Relaxed point defects in NiAl (Pm-3m)

Each is one defect in a periodic cell, named by the atoms that it adds and removes. Nearby atoms may have rearranged, and its site needn't be the most stable one. Unless it was free, the lattice is the bulk crystal's, which may come from another functional.

One interstitial H atom (Al4HNi4), relaxed in r2SCAN with the lattice free:
9
Lattice="-2.8768 -2.9346 -2.8768 -2.8768 -2.9345 2.8768 -2.8768 2.9346 2.8768" pbc="T T T"
H -2.872 -1.461 -0.08
Al -4.319 -1.461 1.366
Ni -2.872 -2.928 2.796
Ni -5.749 -2.823 2.796
Ni -5.749 -0.099 2.796
Ni -2.872 0.007 2.796
Al -7.179 -1.46 4.226
Al -4.319 -1.461 4.226
Al -4.302 1.474 4.243
